Relaxed point defects in TbAs2AuCu (P3m1)

Each is one defect in a periodic cell, named by the atoms that it adds and removes. Nearby atoms may have rearranged, and its site needn't be the most stable one. Unless it was free, the lattice is the bulk crystal's, which may come from another functional.

One Tb vacancy (As20Au10Cu10Tb9), relaxed in r2SCAN:
49
Lattice="6.3482 -3.6651 6.5131 8.4642 0 -6.5131 6.3482 10.9953 -6.5131" pbc="T T T"
Cu 14.832 8.647 -10.841
Au 12.772 9.863 -8.737
Au 10.602 6.138 -8.638
Au 14.834 6.146 -8.628
As 10.656 8.597 -8.255
As 12.723 4.865 -8.197
As 14.853 8.596 -8.174
Tb 14.822 3.716 -6.451
Tb 10.588 3.818 -6.456
Tb 8.477 7.368 -6.457
Tb 12.722 7.359 -6.456
Tb 16.977 7.389 -6.447
Cu 10.448 1.171 -5.213
As 8.472 2.502 -4.809
As 12.676 2.467 -4.829
As 14.833 6.15 -4.788
As 6.38 6.175 -4.804
As 10.615 6.176 -4.753
As 19.083 6.166 -4.843
As 8.506 9.793 -4.826
Cu 6.403 1.25 -4.341
Cu 14.817 1.262 -4.306
Cu 8.495 4.929 -4.286
Cu 16.973 4.948 -4.331
Cu 10.611 8.612 -4.279
Cu 12.705 4.904 -4.224
Au 10.575 -1.111 -2.257
Au 8.509 2.466 -2.201
Au 12.656 2.533 -2.235
Au 14.879 -1.19 -2.105
Au 4.04 2.343 -2.135
Au 14.89 6.192 -2.127
Au 10.647 6.201 -2.028
As 12.688 -2.344 -1.749
As 6.339 1.316 -1.703
As 14.788 1.284 -1.698
As 8.509 4.92 -1.716
As 12.757 4.968 -1.661
As 10.607 1.283 -1.526
As 1.992 1.18 -1.228
Tb 4.37 -0.028 0.055
Tb 8.498 0.063 0.052
Tb 12.712 0.064 0.073
Tb 10.619 3.725 0.067
As 6.425 -1.204 1.746
As 10.604 -1.175 1.732
As 8.478 2.496 1.704
Cu 8.522 -2.413 2.077
Cu 10.604 1.281 2.248
